Relaxed surfaces of PaCoAs (P3m1)

Miller indices refer to the conventional cell with roughly a = 4.1 Å, c = 3.7 Å. A slab's termination, or an adsorbate's site, needn't be the most stable one. Unless it was free, the lattice is the bulk crystal's, which may come from another functional.

A (01-11) slab (3 As, 3 Co and 3 Pa atoms), relaxed in RPBE with the first 3 atoms held:
9
Lattice="4.0864 0 0 -2.0432 5.1715 0 0 0 21.3173" pbc="T T F"
As 2.043 3.351 10.331
Pa 2.043 0.329 10.73
Co 0 2.326 10.987
As 2.043 0.575 7.688
Pa 0 2.665 8.258
Co 2.043 4.689 8.443
Co 0 4.788 13.044
Pa 2.043 3.033 13.128
As 0 0.905 13.182

A (01-11) slab (3 As, 3 Co and 3 Pa atoms), relaxed in RPBE with the first 5 atoms held:
9
Lattice="4.0864 0 0 -2.0432 5.1715 0 0 0 21.3173" pbc="T T F"
As 0 0.905 6.886
Pa 2.043 3.033 6.94
Co 0 4.788 7.024
Co 0 2.326 9.081
Pa 2.043 0.329 9.337
As 2.043 3.333 9.801
Co 2.043 4.681 11.672
Pa 0 2.649 11.846
As 2.043 0.561 12.398

A (01-11) slab with H added as an adsorbate (6 As, 6 Co, 1 H and 6 Pa atoms), relaxed in RPBE with the first 10 atoms held:
19
Lattice="2.0432 5.1715 0 -6.1297 5.1715 0 0 0 21.3173" pbc="T T F"
As 0 0.905 6.886
Pa -2.043 3.033 6.94
As -2.043 6.077 6.886
Pa -4.086 8.205 6.94
Co -4.086 4.788 7.024
Co 0 4.788 7.024
Co 0 2.326 9.081
Co -2.043 7.498 9.081
Pa -4.086 5.5 9.337
Pa 0 5.5 9.337
As -2.044 3.32 9.821
As -4.085 8.518 9.821
Co -2.032 4.62 11.708
Pa 0.014 2.534 11.845
Co -4.088 9.74 11.807
Pa -2.057 7.726 11.868
As -4.071 5.629 12.361
As -0.007 5.671 12.36
H -4.094 8.493 12.843

A (01-11) slab (6 As, 6 Co and 6 Pa atoms), relaxed in RPBE with the first 10 atoms held:
18
Lattice="2.0432 5.1715 0 -6.1297 5.1715 0 0 0 21.3173" pbc="T T F"
As 0 0.905 6.886
Pa -2.043 3.033 6.94
As -2.043 6.077 6.886
Pa -4.086 8.205 6.94
Co -4.086 4.788 7.024
Co 0 4.788 7.024
Co 0 2.326 9.081
Co -2.043 7.498 9.081
Pa -4.086 5.5 9.337
Pa 0 5.5 9.337
As -2.043 3.333 9.802
As -4.086 8.505 9.801
Co -2.042 4.679 11.674
Co -4.086 9.848 11.675
Pa 0 2.646 11.846
Pa -2.044 7.816 11.846
As -4.086 5.728 12.398
As 0.001 5.729 12.398
